Relaxed structures: Fm-3m NaCl(110) on Pnma LaGaO3(100)

2 cells of NaCl(110) on 1 of LaGaO3(100), with [001] along [001]; the film is strained by −0.7% and −1.0% in the plane and +0.9% along its normal. The learned potential PET-MAD placed the film on the substrate, for up to three pairs of terminations. DFT then relaxed up to 6 Å on each side of the interface, with the rest of the substrate held and the rest of the film rigid, and the same atoms of each slab alone.

The interface (20 Cl, 14 Ga, 14 La, 20 Na and 42 O atoms), relaxed in r2SCAN+rVV10:
110
Lattice="5.5103 0 0 0 7.7711 0 0 0 51.2" pbc="T T F"
O 1.032 3.967 6.538
O 1.028 7.688 6.538
La 0.16 1.944 7.385
O 3.164 5.83 7.39
O 2.596 1.939 7.566
Ga 2.615 3.963 7.58
La 0.061 5.83 7.601
Ga 2.613 7.696 7.579
O 4.293 0.219 8.64
O 4.291 3.667 8.636
O 1.589 4.148 9.173
O 1.587 7.505 9.172
La 2.841 1.942 10.094
O 0.347 1.943 10.236
O 5.153 5.828 10.244
Ga 5.508 3.898 10.254
Ga 5.508 7.759 10.254
La 2.749 5.828 10.448
O 4.005 0.286 11.499
O 4.006 3.598 11.498
O 1.233 4.173 11.8
O 1.233 7.484 11.8
La 5.482 1.943 12.904
Ga 2.755 0 13.026
Ga 2.755 3.886 13.026
O 3.137 5.828 12.976
O 2.374 1.943 13.076
La 0.028 5.828 13.148
O 4.277 0.287 14.252
O 4.277 3.599 14.252
O 1.522 4.173 14.545
O 1.522 7.484 14.545
La 2.784 1.943 15.65
O 5.129 5.828 15.722
Ga 0 0 15.771
O 0.382 1.943 15.821
Ga 0 3.886 15.771
La 2.727 5.828 15.893
O 3.988 0.287 16.997
O 3.988 3.599 16.997
O 1.233 4.173 17.291
O 1.233 7.484 17.291
La 5.482 1.943 18.395
Ga 2.755 0 18.517
Ga 2.755 3.886 18.517
O 3.137 5.828 18.467
O 2.374 1.943 18.567
La 0.028 5.828 18.639
O 4.301 0.259 19.706
O 4.309 3.629 19.695
O 1.538 4.151 20.075
O 1.534 7.511 20.073
La 2.762 1.943 21.108
O 5.189 5.831 21.246
Ga 0.001 0.01 21.271
O 0.347 1.946 21.314
Ga 5.509 3.88 21.265
La 2.717 5.835 21.398
O 3.919 3.669 22.338
O 3.932 0.225 22.362
O 1.147 4.131 22.95
O 1.151 7.536 22.95
Ga 2.835 0.068 23.918
O 2.361 1.95 23.877
Ga 2.836 3.836 23.904
O 2.957 5.837 23.895
La 5.455 1.944 23.956
La 5.37 5.82 24.145
O 4.261 0.156 25.115
O 4.3 3.771 25.051
Cl 1.041 2.384 26.813
Cl 1.018 6.294 26.796
Na 3.755 2.443 26.854
Na 3.705 6.535 26.936
Na 0.974 0.532 28.809
Na 0.979 4.364 28.765
Cl 3.738 4.456 28.796
Cl 3.734 0.576 28.889
Cl 0.977 2.49 30.8
Na 3.732 2.523 30.814
Cl 0.979 6.359 30.777
Na 3.734 6.368 30.812
Na 0.978 0.55 32.787
Cl 3.733 0.55 32.787
Na 0.978 4.436 32.787
Cl 3.733 4.436 32.787
Cl 0.978 2.493 34.767
Na 3.733 2.493 34.767
Cl 0.978 6.379 34.767
Na 3.733 6.379 34.767
Na 0.978 0.55 36.746
Cl 3.733 0.55 36.746
Na 0.978 4.436 36.746
Cl 3.733 4.436 36.746
Cl 0.978 2.493 38.726
Na 3.733 2.493 38.726
Cl 0.978 6.379 38.726
Na 3.733 6.379 38.726
Cl 3.733 0.549 40.723
Na 0.976 0.551 40.674
Na 0.976 4.437 40.674
Cl 3.733 4.435 40.723
Cl 0.98 2.494 42.657
Cl 0.98 6.379 42.657
Na 3.737 2.496 42.754
Na 3.737 6.381 42.754
Na 0.978 0.548 44.49
Na 0.978 4.434 44.49
Cl 3.736 0.55 44.695
Cl 3.736 4.436 44.695

The strained slab of Fm-3m NaCl(110) alone (20 Cl and 20 Na atoms), relaxed in r2SCAN+rVV10:
40
Lattice="5.5103 0 0 0 7.7711 0 0 0 32" pbc="T T F"
Cl 0.985 2.515 7.06
Cl 0.966 6.399 7.065
Na 3.743 2.515 7.263
Na 3.717 6.398 7.264
Na 0.976 0.575 8.996
Na 0.976 4.459 8.995
Cl 3.729 0.574 9.099
Cl 3.73 4.458 9.101
Cl 0.973 2.514 11.037
Cl 0.976 6.401 11.038
Na 3.728 2.516 11.085
Na 3.73 6.401 11.085
Na 0.975 0.572 13.032
Cl 3.73 0.572 13.032
Na 0.975 4.458 13.032
Cl 3.73 4.458 13.032
Cl 0.975 2.515 15.012
Na 3.73 2.515 15.012
Cl 0.975 6.401 15.012
Na 3.73 6.401 15.012
Na 0.975 0.572 16.992
Cl 3.73 0.572 16.992
Na 0.975 4.458 16.992
Cl 3.73 4.458 16.992
Cl 0.975 2.515 18.971
Na 3.73 2.515 18.971
Cl 0.975 6.401 18.971
Na 3.73 6.401 18.971
Na 0.973 0.573 20.92
Na 0.973 4.458 20.92
Cl 3.73 0.571 20.968
Cl 3.73 4.457 20.968
Cl 0.977 2.515 22.903
Cl 0.977 6.401 22.903
Na 3.734 2.518 22.999
Na 3.734 6.403 22.999
Na 0.976 0.57 24.736
Na 0.976 4.456 24.736
Cl 3.733 0.572 24.94
Cl 3.733 4.458 24.94

The interface (20 Cl, 14 Ga, 14 La, 20 Na and 42 O atoms), relaxed in r2SCAN+rVV10:
110
Lattice="5.5103 0 0 0 7.7711 0 0 0 51.2" pbc="T T F"
O 4.745 7.749 6.518
O 1.026 3.901 6.564
La 0.128 1.846 7.546
O 2.537 1.768 7.471
O 2.949 5.832 7.51
Ga 3.117 7.728 7.5
Ga 2.582 3.889 7.583
La 0.034 5.755 7.6
O 4.255 3.638 8.528
O 1.3 7.517 8.9
O 4.018 0.18 9.122
O 1.591 4.049 9.212
La 2.779 1.924 10.206
O 5.134 5.769 10.243
O 0.307 1.94 10.297
Ga 0.008 3.883 10.326
Ga 5.49 7.729 10.315
La 2.716 5.895 10.359
O 3.98 3.593 11.498
O 4.046 0.281 11.646
O 1.233 4.173 11.826
O 1.233 7.484 11.826
La 5.482 1.943 12.93
O 3.137 5.828 13.002
Ga 2.755 0 13.052
O 2.374 1.943 13.101
Ga 2.755 3.886 13.052
La 0.028 5.828 13.173
O 4.277 0.287 14.278
O 4.277 3.599 14.278
O 1.522 4.173 14.571
O 1.522 7.484 14.571
La 2.784 1.943 15.675
O 5.129 5.828 15.747
Ga 0 0 15.797
O 0.382 1.943 15.847
Ga 0 3.886 15.797
La 2.727 5.828 15.919
O 3.988 0.287 17.023
O 3.988 3.599 17.023
O 1.233 4.173 17.316
O 1.233 7.484 17.316
La 5.482 1.943 18.421
Ga 2.755 0 18.543
Ga 2.755 3.886 18.543
O 3.137 5.828 18.493
O 2.374 1.943 18.592
La 0.028 5.828 18.664
O 4.326 3.646 19.711
O 4.162 0.262 19.899
O 1.402 7.49 19.921
O 1.558 4.168 20.105
Ga 0.023 0.043 21.279
La 2.776 1.918 21.259
O 0.336 1.99 21.319
Ga 0.006 3.897 21.262
O 5.219 5.844 21.308
La 2.747 5.87 21.361
O 3.933 3.738 22.379
O 1.519 7.631 22.478
O 4.228 0.226 22.78
O 1.251 4.11 22.963
La 0.007 2.018 23.909
La 5.424 5.915 23.937
O 2.55 1.972 23.998
Ga 2.919 3.909 24.045
O 2.958 5.934 24.021
Ga 2.482 0.044 24.12
O 0.778 0.006 25.029
O 4.568 3.868 24.987
Cl 3.249 0.162 26.82
Cl 2.037 4.049 26.778
Na 4.852 3.99 27.141
Na 0.413 0.119 27.174
Na 2.627 2.094 28.787
Na 2.626 5.96 28.783
Cl 5.39 2.076 28.981
Cl 5.377 5.944 28.973
Cl 2.579 0.131 30.824
Cl 2.656 4.019 30.83
Na 5.327 0.126 30.903
Na 5.416 4.015 30.909
Na 2.613 2.072 32.853
Cl 5.368 2.072 32.853
Na 2.613 5.958 32.853
Cl 5.368 5.958 32.853
Cl 2.613 0.13 34.833
Na 5.368 0.13 34.833
Cl 2.613 4.015 34.833
Na 5.368 4.015 34.833
Na 2.613 2.072 36.813
Cl 5.368 2.072 36.813
Na 2.613 5.958 36.813
Cl 5.368 5.958 36.813
Cl 2.613 0.13 38.792
Na 5.368 0.13 38.792
Cl 2.613 4.015 38.792
Na 5.368 4.015 38.792
Na 2.611 2.073 40.741
Na 2.611 5.959 40.741
Cl 5.368 2.072 40.789
Cl 5.368 5.957 40.789
Cl 2.615 0.13 42.724
Cl 2.615 4.016 42.724
Na 5.372 0.133 42.82
Na 5.372 4.018 42.82
Na 2.613 2.07 44.557
Na 2.613 5.956 44.557
Cl 5.371 2.072 44.761
Cl 5.371 5.958 44.761
